Relaxed structures from a DFT study of the Σ3 (110)/(114)[1-10] asymmetric tilt grain boundary in rock-salt ZrN

They can include metastable forms and reference structures, such as a clean host or a free molecule. Learned potentials proposed many of the starting structures, and made any amorphous part.

One form of the boundary (53 N and 53 Zr atoms), relaxed in r2SCAN:
106
Lattice="3.2427 0 0 0 13.7577 0.0024 1.6214 -4.2488 29.5796" pbc="T T T"
Zr 0 0 0
N 0 6.879 0
N 3.243 11.475 0.03
Zr 3.243 9.18 0.056
N 1.621 -0.006 1.618
Zr 1.621 2.283 1.587
N 1.621 4.581 1.589
Zr 1.621 6.89 1.605
N 1.621 9.183 1.669
Zr 1.621 11.468 1.667
N 3.243 2.275 3.184
Zr 3.243 4.547 3.207
N 3.243 6.868 3.242
Zr 3.243 0.024 3.265
Zr 3.243 9.194 3.264
N 3.243 11.482 3.356
N 1.621 0.005 4.745
Zr 1.621 2.265 4.822
N 1.621 4.583 4.782
Zr 1.621 6.811 4.841
N 1.621 9.155 4.891
Zr 1.621 11.646 5.032
Zr 3.243 4.435 6.438
N 3.243 6.791 6.386
N 3.243 11.293 6.42
Zr 3.243 9.101 6.543
N 1.621 2.829 7.009
Zr 3.243 1.284 7.531
Zr 1.621 6.661 8.045
N 1.621 8.949 8.01
N 1.621 -0.161 8.076
Zr 3.243 12.094 8.372
N 3.243 5.091 8.646
Zr 1.621 3.594 9.105
N 3.243 2.057 9.605
Zr 3.243 8.923 9.628
Zr 1.621 0.507 10.235
N 1.621 7.366 10.265
N 3.243 -0.961 10.722
Zr 3.243 5.891 10.744
Zr 1.621 11.274 11.249
N 1.621 4.375 11.277
Zr 3.243 2.829 11.844
N 3.243 9.718 11.802
Zr 1.621 8.223 12.339
N 1.621 1.303 12.372
Zr 3.243 -0.216 12.89
N 3.243 6.673 12.889
N 1.621 -1.739 13.45
Zr 1.621 5.124 13.462
Zr 3.243 10.486 13.935
N 3.243 3.602 13.981
Zr 1.621 2.085 14.512
N 1.621 8.97 14.514
N 3.243 0.544 15.067
Zr 3.243 7.429 15.069
Zr 1.621 -0.972 15.645
N 1.621 5.913 15.599
Zr 3.243 4.391 16.118
N 3.243 11.253 16.13
N 1.621 2.841 16.692
Zr 1.621 9.731 16.69
Zr 3.243 1.291 17.241
N 3.243 8.211 17.208
Zr 1.621 6.685 17.737
N 1.621 -0.204 17.778
Zr 3.243 -1.76 18.331
N 3.243 5.139 18.303
Zr 1.621 3.623 18.837
N 1.621 10.475 18.859
N 3.243 2.148 19.315
Zr 3.243 9.007 19.345
Zr 1.621 0.591 19.952
N 1.621 7.457 19.975
Zr 3.243 5.92 20.475
N 1.621 4.423 20.935
Zr 1.621 -2.58 21.208
Zr 3.243 2.853 21.535
N 3.243 9.675 21.505
N 3.243 0.565 21.57
Zr 1.621 8.23 22.049
N 3.243 6.685 22.571
Zr 1.621 0.413 23.037
Zr 1.621 5.08 23.143
N 1.621 -1.778 23.16
N 1.621 2.723 23.195
Zr 3.243 -2.132 24.548
N 3.243 0.359 24.69
Zr 3.243 2.703 24.74
N 3.243 4.931 24.799
Zr 3.243 7.249 24.759
N 3.243 9.509 24.835
N 1.621 -1.968 26.224
Zr 1.621 0.32 26.316
N 1.621 2.646 26.338
Zr 1.621 9.49 26.316
Zr 1.621 4.967 26.373
N 1.621 7.239 26.397
Zr 3.243 -1.954 27.913
N 3.243 0.331 27.911
Zr 3.243 2.624 27.975
N 3.243 4.934 27.992
Zr 3.243 7.231 27.994
N 3.243 9.52 27.963
Zr 1.621 0.334 29.525
N 1.621 -1.961 29.551

One form of the boundary (50 N and 50 Zr atoms), relaxed in r2SCAN:
100
Lattice="3.2427 0 0 0 13.7577 -0.0022 0 2.8186 28.1213" pbc="T T T"
Zr 2.432 1.148 0.798
N 2.432 3.436 0.797
Zr 2.432 5.717 0.811
N 2.432 8.017 0.814
Zr 2.432 10.327 0.832
N 2.432 12.618 0.818
N 0.811 5.711 2.417
Zr 0.811 7.994 2.448
Zr 0.811 12.623 2.425
N 0.811 1.168 2.461
Zr 0.811 3.461 2.463
N 0.811 10.306 2.455
N 2.432 3.423 3.904
N 2.432 8.03 4.022
Zr 2.432 10.276 4.043
Zr 2.432 1.277 4.105
Zr 2.432 5.697 4.07
N 2.432 12.614 4.066
N 0.811 10.271 5.609
N 0.811 1.064 5.666
Zr 0.811 7.91 5.693
Zr 0.811 12.577 5.698
N 2.432 6.267 6.254
Zr 0.811 4.688 6.809
Zr 2.432 1.276 7.181
N 2.432 12.55 7.206
Zr 2.432 10.189 7.273
N 2.432 3.385 7.381
N 0.811 8.605 7.89
Zr 2.432 7.071 8.334
Zr 0.811 12.492 8.831
N 0.811 5.54 8.865
Zr 2.432 3.986 9.513
N 2.432 10.913 9.483
Zr 0.811 9.405 9.979
N 0.811 2.59 10.112
Zr 2.432 1.059 10.548
N 2.432 7.893 10.522
Zr 0.811 6.355 11.105
N 0.811 13.255 11.058
N 2.432 4.833 11.65
Zr 2.432 11.748 11.557
N 0.811 10.201 12.129
Zr 0.811 3.333 12.223
N 2.432 1.79 12.705
Zr 2.432 8.65 12.724
N 0.811 7.127 13.246
Zr 0.811 14.018 13.229
N 2.432 12.469 13.717
Zr 2.432 5.622 13.805
Zr 0.811 10.95 14.316
N 0.811 4.102 14.404
Zr 2.432 2.554 14.893
N 2.432 9.445 14.876
Zr 0.811 7.922 15.398
N 0.811 14.782 15.416
Zr 2.432 13.239 15.898
N 2.432 6.37 15.993
N 0.811 11.738 16.472
Zr 0.811 4.824 16.565
Zr 2.432 10.217 17.017
N 2.432 3.317 17.064
N 0.811 8.679 17.6
Zr 0.811 15.513 17.574
N 2.432 13.982 18.01
Zr 2.432 7.167 18.143
N 0.811 5.659 18.638
Zr 0.811 12.585 18.609
Zr 2.432 4.079 19.291
N 2.432 11.032 19.256
Zr 0.811 9.501 19.788
N 2.432 7.967 20.231
N 0.811 13.187 20.741
Zr 0.811 6.383 20.849
N 0.811 4.021 20.916
Zr 0.811 15.296 20.941
Zr 2.432 11.884 21.313
N 0.811 10.305 21.867
Zr 2.432 3.995 22.424
Zr 2.432 8.662 22.429
N 2.432 6.3 22.512
N 2.432 15.508 22.456
Zr 0.811 15.295 24.017
N 0.811 3.958 24.055
Zr 0.811 6.296 24.079
N 0.811 8.542 24.099
Zr 0.811 10.875 24.051
N 0.811 13.149 24.217
Zr 2.432 3.949 25.697
N 2.432 6.266 25.667
Zr 2.432 8.578 25.674
N 2.432 10.861 25.705
Zr 2.432 13.111 25.658
N 2.432 15.404 25.661
N 0.811 3.954 27.304
Zr 0.811 6.244 27.29
N 0.811 8.555 27.307
Zr 0.811 10.855 27.311
N 0.811 13.135 27.325
Zr 0.811 15.423 27.324

One form of the boundary (50 N and 50 Zr atoms), relaxed in r2SCAN:
100
Lattice="3.2427 0 0 0 13.7577 -0.0055 0 -1.751 28.018" pbc="T T T"
N 0 0 0
Zr 0 6.879 0
N 0 9.177 0.006
Zr 0 11.478 0.036
Zr 1.621 0.006 1.637
N 1.621 2.286 1.598
Zr 1.621 4.568 1.592
N 1.621 6.874 1.619
Zr 1.621 9.19 1.616
N 1.621 11.486 1.652
N 0 4.565 3.204
Zr 0 6.839 3.218
N 0 9.159 3.248
N 0 0.027 3.342
Zr 0 2.319 3.259
Zr 0 11.488 3.271
N 1.621 2.305 4.74
N 1.621 6.878 4.795
Zr 1.621 4.554 4.855
Zr 1.621 9.117 4.862
N 1.621 11.444 4.886
Zr 1.621 0.207 5.016
N 0 -0.182 6.42
N 0 9.069 6.376
Zr 0 11.443 6.426
Zr 0 6.743 6.459
N 1.621 5.148 7.042
Zr 0 3.603 7.565
Zr 1.621 9.028 8.012
N 1.621 2.153 8.12
Zr 0 0.551 8.452
N 0 7.459 8.66
Zr 1.621 5.945 9.125
N 1.621 12.944 9.199
N 0 4.416 9.625
Zr 0 11.371 9.674
N 1.621 9.812 10.207
Zr 1.621 2.907 10.277
N 0 1.386 10.738
Zr 0 8.301 10.721
Zr 1.621 -0.106 11.319
N 1.621 6.769 11.296
Zr 0 5.208 11.85
N 0 12.119 11.817
N 1.621 3.691 12.416
Zr 1.621 10.59 12.363
Zr 0 2.181 12.943
N 0 9.051 12.896
N 1.621 0.661 13.499
Zr 1.621 7.52 13.476
N 0 5.998 14.009
Zr 0 12.877 14.003
Zr 1.621 4.475 14.542
N 1.621 11.334 14.518
N 0 2.945 15.121
Zr 0 9.815 15.074
N 1.621 8.304 15.601
Zr 1.621 1.405 15.654
N 0 -0.123 16.2
Zr 0 6.787 16.168
N 1.621 5.227 16.722
Zr 1.621 12.102 16.698
Zr 0 3.694 17.296
N 0 10.609 17.279
Zr 1.621 9.089 17.74
N 1.621 2.183 17.81
Zr 0 0.624 18.343
N 0 7.58 18.392
N 1.621 -0.949 18.819
Zr 1.621 6.05 18.892
N 0 4.537 19.357
Zr 0 11.445 19.565
N 1.621 9.842 19.898
Zr 1.621 2.968 20.005
Zr 0 8.392 20.452
N 1.621 6.847 20.976
Zr 0 0.553 21.592
N 0 2.927 21.641
Zr 0 5.252 21.558
N 0 12.178 21.597
Zr 1.621 11.788 23.001
N 1.621 0.551 23.131
Zr 1.621 2.879 23.155
N 1.621 5.117 23.222
Zr 1.621 7.442 23.163
N 1.621 9.69 23.277
Zr 0 0.508 24.746
N 0 11.969 24.675
N 0 2.836 24.769
Zr 0 5.157 24.799
N 0 7.43 24.813
Zr 0 9.676 24.758
N 1.621 0.51 26.366
Zr 1.621 2.805 26.401
N 1.621 5.121 26.398
Zr 1.621 7.428 26.425
N 1.621 9.709 26.419
Zr 1.621 11.989 26.38
Zr 0 0.517 27.982
N 0 2.818 28.012

One form of the boundary (106 N and 106 Zr atoms), relaxed in r2SCAN:
212
Lattice="6.4854 0 0.0001 0 13.7577 -0.0022 -1.6203 -4.1392 29.68" pbc="T T T"
N 0 0 0
N 3.243 0 0
Zr 0 2.303 0.042
Zr 3.243 2.298 0.039
N 0 4.597 0.017
N 3.243 4.597 0.02
Zr 0 6.879 0
Zr 3.243 6.879 0
Zr 1.623 0.007 1.606
Zr 4.863 0.007 1.607
N 1.622 2.3 1.649
N 4.863 2.301 1.648
N 1.622 6.877 1.618
N 4.864 6.878 1.618
Zr 1.621 9.165 1.602
Zr 4.864 9.165 1.602
N 1.621 11.458 1.613
N 4.864 11.459 1.613
Zr 1.62 4.589 1.656
Zr 4.866 4.59 1.656
N 0 -0.019 3.245
N 3.243 -0.017 3.247
Zr 0 2.304 3.243
Zr 3.243 2.307 3.239
N 0 9.158 3.211
N 3.243 9.155 3.21
Zr 0 11.427 3.237
Zr 3.243 11.427 3.236
N 0 4.612 3.306
N 3.243 4.613 3.3
Zr 0 6.911 3.274
Zr 3.242 6.909 3.277
N 1.621 6.872 4.734
N 4.865 6.873 4.735
Zr 1.619 -0.054 4.847
Zr 4.866 -0.053 4.847
N 1.622 11.465 4.808
N 4.863 11.465 4.808
N 1.621 2.29 4.883
N 4.865 2.291 4.883
Zr 1.612 4.732 4.94
Zr 4.873 4.732 4.94
Zr 1.621 9.141 4.87
Zr 4.865 9.141 4.869
N 0 -0.051 6.405
N 3.242 -0.062 6.406
Zr 0 2.247 6.505
Zr 3.243 2.22 6.5
N 0 4.487 6.501
N 3.243 4.491 6.519
Zr 0 11.347 6.479
Zr 3.242 11.339 6.474
N 1.622 9.697 7.042
N 4.863 9.697 7.042
Zr 0 8.095 7.549
Zr 3.242 8.095 7.591
N 1.623 2.233 8.017
N 4.862 2.234 8.016
Zr 1.624 -0.149 8.067
Zr 4.861 -0.149 8.066
Zr 1.689 4.676 8.061
Zr 4.797 4.678 8.062
N 1.616 6.82 8.156
N 4.869 6.821 8.155
N 0 12.018 8.672
N 3.242 12.011 8.673
Zr 1.625 10.468 9.131
Zr 4.86 10.469 9.131
Zr -0.002 2.094 9.641
N 3.242 4.442 9.631
N 3.242 8.942 9.637
Zr 3.243 2.14 9.663
N 0.001 8.942 9.667
N 1.634 0.543 10.281
N 4.852 0.545 10.278
Zr 1.556 7.449 10.255
Zr 4.927 7.452 10.257
Zr -0.001 -0.95 10.76
Zr 3.244 -0.955 10.769
N -0.001 5.977 10.87
Zr 1.641 4.415 11.279
Zr 4.845 4.418 11.277
N 1.622 11.292 11.311
N 4.863 11.292 11.311
N 0 2.915 11.848
N 3.242 2.833 11.909
Zr 3.244 9.737 11.878
Zr -0.002 9.753 11.9
Zr 1.619 1.383 12.356
Zr 4.867 1.383 12.359
N 1.608 8.239 12.426
N 4.877 8.234 12.429
N 0 -0.162 12.925
N 3.243 -0.156 12.918
Zr 0.002 6.706 12.973
Zr 3.241 6.732 12.999
Zr 1.625 -1.709 13.505
Zr 4.861 -1.711 13.501
N 1.604 5.182 13.483
N 4.88 5.176 13.486
Zr 0.005 3.665 14.01
Zr 3.239 3.68 14.002
N 0.002 10.53 14.034
N 3.241 10.528 14.024
N 1.622 2.118 14.512
N 4.866 2.124 14.52
Zr 1.628 9.007 14.571
Zr 4.858 9.016 14.564
Zr 0.008 0.598 15.116
Zr 3.237 0.607 15.108
N -0.001 7.49 15.16
N 3.244 7.496 15.167
N 4.864 -0.916 15.645
N 1.624 -0.915 15.656
Zr 1.627 5.934 15.678
Zr 4.86 5.949 15.669
N -0.014 4.437 16.193
N 3.262 4.432 16.197
Zr 0.004 11.324 16.179
Zr 3.24 11.323 16.175
Zr 1.625 2.882 16.68
Zr 4.864 2.908 16.706
N 1.622 9.769 16.761
N 4.865 9.776 16.754
N -0.011 1.38 17.251
N 3.257 1.375 17.254
Zr -0.002 8.231 17.321
Zr 3.247 8.231 17.323
Zr 1.622 -0.123 17.802
Zr 4.868 -0.14 17.779
N 4.865 6.699 17.831
N 1.624 6.781 17.77
N 0.003 -1.678 18.368
N 3.244 -1.678 18.368
Zr 0.021 5.196 18.402
Zr 3.225 5.199 18.401
N 4.867 3.637 18.81
Zr 1.622 10.568 18.91
Zr 4.867 10.564 18.92
Zr -0.061 2.161 19.422
Zr 3.31 2.165 19.424
N 0.014 9.069 19.401
N 3.232 9.07 19.398
N 1.624 0.672 20.042
N 4.865 0.671 20.013
N 1.624 5.171 20.049
Zr 1.623 7.474 20.016
Zr 4.867 7.52 20.038
Zr 0.005 -0.855 20.549
Zr 3.24 -0.854 20.549
N 1.623 -2.397 21.006
N 4.865 -2.404 21.008
N -0.004 2.793 21.524
N 3.25 2.794 21.524
Zr 0.068 4.936 21.617
Zr 3.176 4.937 21.618
Zr 0.005 9.763 21.614
Zr 3.242 9.763 21.613
N 0.004 7.38 21.663
N 3.242 7.381 21.662
Zr 1.623 1.519 22.088
Zr 4.866 1.519 22.13
N 0.003 -0.083 22.637
N 3.243 -0.084 22.637
Zr 1.623 -1.726 23.205
Zr 4.866 -1.733 23.201
N 1.623 5.122 23.16
N 4.866 5.127 23.178
Zr 1.622 7.394 23.179
Zr 4.866 7.367 23.174
N 1.623 9.676 23.273
N 4.866 9.664 23.274
Zr -0.008 4.882 24.739
Zr 3.254 4.882 24.74
Zr 0.001 0.473 24.81
Zr 3.245 0.473 24.81
N 0.001 7.323 24.797
N 3.245 7.324 24.796
Zr 0 9.667 24.833
Zr 3.246 9.668 24.833
N 0.003 -1.852 24.871
N 3.244 -1.851 24.871
N 0.001 2.741 24.945
N 3.245 2.742 24.945
Zr 1.623 -1.813 26.444
Zr 4.866 -1.814 26.443
Zr 1.623 2.705 26.403
Zr 4.866 2.703 26.406
N 1.623 5.001 26.379
N 4.866 5.002 26.373
Zr 1.623 7.307 26.441
Zr 4.866 7.31 26.437
N 1.623 9.631 26.432
N 4.865 9.632 26.434
N 1.623 0.459 26.47
N 4.866 0.456 26.469
Zr 0 5.024 28.024
Zr 3.246 5.025 28.024
N 0.003 7.313 28.031
N 3.243 7.314 28.031
N 0.001 -1.845 28.066
N 3.245 -1.845 28.066
Zr 0.001 0.449 28.077
Zr 3.245 0.449 28.077
N 0.002 2.736 28.061
N 3.244 2.737 28.062
Zr 0.003 9.607 28.073
Zr 3.243 9.607 28.073
Zr 1.623 7.316 29.64
Zr 4.865 7.311 29.638
N -1.62 5.017 29.662
N 1.623 5.017 29.66
